Relaxed surfaces of BaAl2O4 (P6322)

Miller indices refer to the conventional cell with roughly a = 5.2 Å, c = 8.9 Å. A slab's termination, or an adsorbate's site, needn't be the most stable one. Unless it was free, the lattice is the bulk crystal's, which may come from another functional.

A (0001) slab (8 Al, 4 Ba and 16 O atoms), relaxed in r2SCAN+rVV10 with the first 14 atoms held:
28
Lattice="5.1829 0 0 -2.5914 4.4885 0 0 0 31.8042" pbc="T T F"
Al 0 2.992 12.336
O 1.821 0 12.814
O -0.911 1.577 12.814
O 1.681 2.911 12.814
Al 2.591 1.496 13.291
Ba 0 0 15.032
O 2.591 1.496 15.032
Al 2.591 1.496 16.772
O 3.362 0 17.25
O 0.911 1.577 17.25
O -1.681 2.911 17.25
Al 0 2.992 17.728
Ba 0 0 19.468
O 0 2.992 19.468
Al 2.591 1.496 8.212
O 3.343 0.006 8.416
O 0.925 1.59 8.416
O 3.506 2.892 8.416
Al 0 2.992 8.844
Ba 0 0 10.592
O 0 2.992 10.596
Al 0 2.992 21.209
O 1.816 0.004 21.691
O 4.271 1.571 21.691
O 1.687 2.913 21.691
Al 2.591 1.496 22.259
Ba 0 0 23.721
O 2.591 1.496 23.987

A (0001) slab (16 Al, 8 Ba and 32 O atoms), relaxed in r2SCAN+rVV10 with the first 32 atoms held:
56
Lattice="5.1829 0 0 0 8.977 0 0 0 33.5447" pbc="T T F"
Ba 0 0 12.336
O 2.591 1.496 12.336
Ba 2.591 4.489 12.336
O 0 5.985 12.336
Al 2.591 1.496 14.077
Al 0 5.985 14.077
O 3.362 0 14.554
O 0.911 1.577 14.554
O 3.502 2.911 14.554
O 0.77 4.489 14.554
O 3.502 6.066 14.554
O 0.911 7.4 14.554
Al 0 2.992 15.032
Al 2.591 7.481 15.032
Ba 0 0 16.772
O 0 2.992 16.772
Ba 2.591 4.489 16.772
O 2.591 7.481 16.772
Al 0 2.992 18.513
Al 2.591 7.481 18.513
O 1.821 0 18.99
O 4.272 1.577 18.99
O 1.681 2.911 18.99
O 4.413 4.489 18.99
O 1.681 6.066 18.99
O 4.272 7.4 18.99
Al 2.591 1.496 19.468
Al 0 5.985 19.468
Ba 0 0 21.209
O 2.591 1.496 21.209
Ba 2.591 4.489 21.209
O 0 5.985 21.209
O 2.587 7.928 7.889
Ba 5.15 8.597 8.066
Al 2.545 7.414 9.545
O 4.137 1.514 9.907
Al 5.071 2.941 9.961
O 1.543 2.719 10.092
O 1.63 6.028 10.072
O 4.219 7.337 10.117
O 4.375 4.427 10.263
O 1.726 8.813 10.326
Al 2.505 1.36 10.584
Al 5.177 5.961 10.598
Al 2.597 1.472 22.947
Al 0.086 5.848 22.961
O 0.865 4.325 23.219
O 3.399 8.916 23.281
O 3.555 2.848 23.428
O 0.961 1.539 23.473
O 1.048 7.208 23.453
O 3.638 6.002 23.638
Al 2.703 7.429 23.584
Al 0.047 2.925 23.999
Ba 2.625 4.109 25.478
O 0.004 3.439 25.656

A (10-10) slab (12 Al, 6 Ba and 24 O atoms), relaxed in r2SCAN+rVV10 with the first 14 atoms held:
42
Lattice="5.1829 0 0 0 8.8724 0 0 0 27.7694" pbc="T T F"
Al 0 0.478 12.389
O 0 2.218 12.389
Al 0 3.959 12.389
O 3.502 0 12.47
O 1.681 4.436 12.47
O 0.911 0 13.804
O 4.272 4.436 13.804
Al 2.591 4.914 13.885
O 2.591 6.654 13.885
Al 2.591 8.395 13.885
O 3.362 0 15.381
Ba 0 2.218 15.381
O 1.821 4.436 15.381
Ba 0 6.654 15.381
O 2.591 2.218 7.798
O 4.209 4.668 7.997
O 0.974 8.641 7.997
Al 2.425 0.58 8.14
Al 2.758 3.856 8.14
O 3.546 -0.001 9.278
O 1.637 4.437 9.278
Al 5.159 4.979 9.409
Al 0.024 8.329 9.409
O 0 6.654 9.862
O 0.794 0.129 10.861
O 4.389 4.307 10.861
Ba 2.591 6.654 10.883
Ba 2.591 2.218 11.082
Al 2.624 0.461 16.89
O 2.591 2.218 16.908
Al 2.558 3.976 16.89
O 4.205 4.552 16.954
O 0.978 8.756 16.954
O 3.602 0.027 18.29
O 1.581 4.409 18.29
Al 5.068 4.876 18.471
O 0 6.654 18.545
Al 0.115 8.432 18.471
Ba 2.591 6.654 19.579
Ba 2.591 2.218 19.712
O 1.014 0.139 19.824
O 4.169 4.297 19.824

A (21-30) slab (28 Al, 14 Ba and 56 O atoms), relaxed in r2SCAN+rVV10 with the first 38 atoms held:
98
Lattice="8.8724 0 0 0 13.7127 0 0 0 27.6755" pbc="T T F"
O 4.436 2.356 11.797
Al 0.478 6.856 11.859
O 2.218 6.856 11.859
Al 3.959 6.856 11.859
O 0 11.516 11.889
Al 4.914 3.918 12.424
O 6.654 3.918 12.424
Al 8.395 3.918 12.424
O 4.436 12.971 12.393
O 0 8.418 12.485
O 0 5.533 12.898
Ba 2.218 0.979 12.99
Ba 6.654 0.979 12.99
O 4.436 10.139 13.081
O 4.436 7.254 13.494
O 0 2.7 13.586
Al 0.478 11.754 13.555
O 2.218 11.754 13.555
Al 3.959 11.754 13.555
O 4.436 4.156 14.09
Al 4.914 8.815 14.121
O 6.654 8.815 14.121
Al 8.395 8.815 14.121
O 0 13.315 14.182
O 0 10.43 14.594
Ba 2.218 5.877 14.686
Ba 6.654 5.877 14.686
O 4.436 1.324 14.778
O 4.436 12.151 15.19
Al 0.478 2.938 15.252
O 2.218 2.938 15.252
Al 3.959 2.938 15.252
O 0 7.598 15.282
Al 4.914 0 15.817
O 6.654 0 15.817
Al 8.395 0 15.817
O 4.436 9.053 15.786
O 0 4.5 15.878
O 2.383 11.308 7.963
O 4.312 9.086 8.074
Ba 6.475 0.912 8.177
O 4.881 6.207 8.633
Al 3.788 10.579 8.576
Al 0.841 11.077 8.59
O 8.272 2.258 8.683
O 4.906 2.958 9.013
O 8.639 12.274 9.041
Al 5.069 7.85 9.063
O 6.771 8.435 9.216
O 0.605 9.477 9.181
Ba 2.868 4.852 9.332
Al 8.41 8.158 9.37
Ba 6.756 4.594 9.534
O 4.441 0.324 9.695
Al 0.498 2.124 10.038
O 2.259 2.217 9.957
Al 3.977 1.958 10.101
O 0.04 6.745 10.136
O 4.342 11.194 10.082
Al 4.886 12.758 10.723
Al 8.372 12.783 10.712
O 4.484 8.126 10.758
O 0.146 3.64 10.858
O 6.63 12.731 10.856
O 0.093 0.673 11.056
O 4.427 5.243 11.407
Ba 6.515 9.963 11.405
Ba 2.288 9.652 11.53
Ba 6.724 10.917 16.146
O 8.863 1.614 16.269
Ba 2.079 10.606 16.271
O 4.529 6.184 16.619
O 4.582 3.217 16.818
O 2.193 7.838 16.82
O 0.047 12.443 16.918
Al 0.45 7.811 16.952
Al 3.936 7.786 16.964
O 4.476 0.112 17.539
Al 4.934 4.732 17.637
Al 8.413 4.898 17.574
O 8.778 9.375 17.594
O 6.695 4.639 17.719
O 0.005 6.532 17.98
Ba 2.32 2.262 18.141
Ba 7.304 2.005 18.344
Al 3.974 12.411 18.305
O 5.041 11.092 18.494
O 2.335 12.134 18.46
O 4.203 8.295 18.634
Al 0.633 12.719 18.613
O 0.47 3.898 18.663
O 0.445 0.649 19.043
O 3.836 4.598 18.993
Al 5.277 9.492 19.086
Al 8.224 9.99 19.1
Ba 2.038 5.944 19.498
O 8.748 11.483 19.602
O 6.819 9.261 19.713

A (10-12) slab (32 Al, 16 Ba and 64 O atoms), relaxed in r2SCAN+rVV10 with the first 44 atoms held:
112
Lattice="10.3658 0 0 0 12.6216 0 0 0 28.4208" pbc="T T F"
O 0.911 5.115 12.164
O 6.093 5.115 12.164
O 1.681 11.426 12.164
O 6.864 11.426 12.164
Al 2.591 5.508 12.447
Al 7.774 5.508 12.447
Ba 2.591 1.485 12.633
Ba 7.774 1.485 12.633
Ba 0 7.796 12.633
Ba 5.183 7.796 12.633
Al 0 3.773 12.819
Al 5.183 3.773 12.819
O 3.502 4.166 13.102
O 8.685 4.166 13.102
O 4.272 10.477 13.102
O 9.455 10.477 13.102
Al 2.591 10.755 13.498
Al 7.774 10.755 13.498
O 2.591 6.732 13.685
O 7.774 6.732 13.685
O 0.77 3.044 14.21
O 5.953 3.044 14.21
O 1.821 9.355 14.21
O 7.004 9.355 14.21
O 2.591 11.979 14.736
O 7.774 11.979 14.736
Al 2.591 7.955 14.922
Al 7.774 7.955 14.922
O 3.502 1.923 15.319
O 8.685 1.923 15.319
O 4.272 8.233 15.319
O 9.455 8.233 15.319
Al 0 2.316 15.602
Al 5.183 2.316 15.602
Ba 2.591 4.604 15.788
Ba 7.774 4.604 15.788
Ba 0 10.914 15.788
Ba 5.183 10.914 15.788
Al 2.591 0.58 15.974
Al 7.774 0.58 15.974
O 0.911 0.974 16.257
O 6.093 0.974 16.257
O 1.681 7.285 16.257
O 6.864 7.285 16.257
O 5.67 10.142 8.249
O 2.612 5.964 8.507
O 8.844 7.511 8.65
O 4.219 1.573 8.843
Ba 3.417 11.179 8.802
O 7.592 4.65 9.019
O 9.523 2.392 9.082
Al 7.938 2.985 9.213
Al 2.634 1.989 9.288
O 3.548 8.665 9.268
Al 5.322 8.751 9.255
Ba 4.615 4.801 9.424
O 6.088 7.154 9.366
O 1.479 0.776 9.549
Ba 0.492 4.943 9.453
Al 7.685 6.44 9.471
Ba 7.53 11.238 9.544
Al 9.954 8.382 9.575
O 6.919 1.702 9.733
Al 2.66 7.233 9.67
O 2.424 3.443 10.05
O 0.984 7.599 10.114
Al 5.267 1.362 10.249
Al 10.327 1.358 10.284
O 9.845 9.885 10.394
O 4.814 12.336 10.715
O 5.628 9.543 10.826
O 9.546 12.55 10.954
O 8.486 6.326 11.051
O 3.334 6.397 11.113
O 5.08 2.408 11.638
O 0.024 2.399 11.696
Al 10.329 11.132 11.681
Al 5.257 10.971 11.76
O 5.207 3.69 16.724
Al 5.146 7.579 16.74
Al 0.074 7.74 16.661
O 10.263 3.681 16.783
O 8.517 12.313 17.308
O 3.303 12.385 17.37
O 4.363 6.16 17.467
O 0.445 9.168 17.595
O 9.997 6.375 17.706
O 4.662 8.825 18.026
Al 5.144 4.731 18.137
Al 0.084 4.727 18.172
O 6.167 11.111 18.307
O 7.607 2.645 18.371
O 1.736 4.387 18.687
Al 4.771 10.329 18.846
Al 7.843 11.477 18.75
O 6.662 5.313 18.872
Ba 2.347 7.472 18.877
Al 2.502 12.271 18.95
Ba 5.675 1.146 18.968
Ba 9.798 1.288 18.997
Al 7.817 4.099 19.133
O 0.905 11.556 19.054
Al 2.755 3.104 19.207
Al 0.139 9.959 19.166
O 8.731 10.045 19.153
O 4.34 3.696 19.339
O 2.409 1.439 19.402
O 9.402 4.515 19.578
Ba 8.6 7.531 19.619
O 3.661 11.199 19.77
O 7.794 0.124 19.914
O 0.487 8.569 20.172

A (0001) slab (12 Al, 6 Ba and 24 O atoms), relaxed in r2SCAN+rVV10 with the first 17 atoms held:
42
Lattice="5.1829 0 0 -2.5914 4.4885 0 0 0 40.6766" pbc="T T F"
Ba 0 0 15.032
O 2.591 1.496 15.032
Al 2.591 1.496 16.772
O 3.362 0 17.25
O 0.911 1.577 17.25
O -1.681 2.911 17.25
Al 0 2.992 17.728
Ba 0 0 19.468
O 0 2.992 19.468
Al 0 2.992 21.209
O 1.821 0 21.686
O -0.911 1.577 21.686
O 1.681 2.911 21.686
Al 2.591 1.496 22.164
Ba 0 0 23.904
O 2.591 1.496 23.904
Al 2.591 1.496 25.645
Al 2.591 1.496 8.212
O 3.343 0.007 8.415
O 0.926 1.59 8.415
O 3.506 2.891 8.415
Al 0 2.992 8.843
Ba 0 0 10.592
O 0 2.992 10.594
Al 0 2.992 12.333
O 1.822 0 12.813
O -0.911 1.577 12.813
O 1.681 2.911 12.813
Al 2.591 1.496 13.292
O 3.361 0 26.123
O 0.91 1.578 26.123
O -1.68 2.911 26.123
Al 0 2.992 26.603
Ba 0 0 28.335
O 0 2.992 28.344
Al 0 2.992 30.085
O 1.818 0.004 30.564
O 4.27 1.572 30.564
O 1.686 2.912 30.564
Al 2.591 1.496 31.133
Ba 0 0 32.596
O 2.591 1.496 32.862
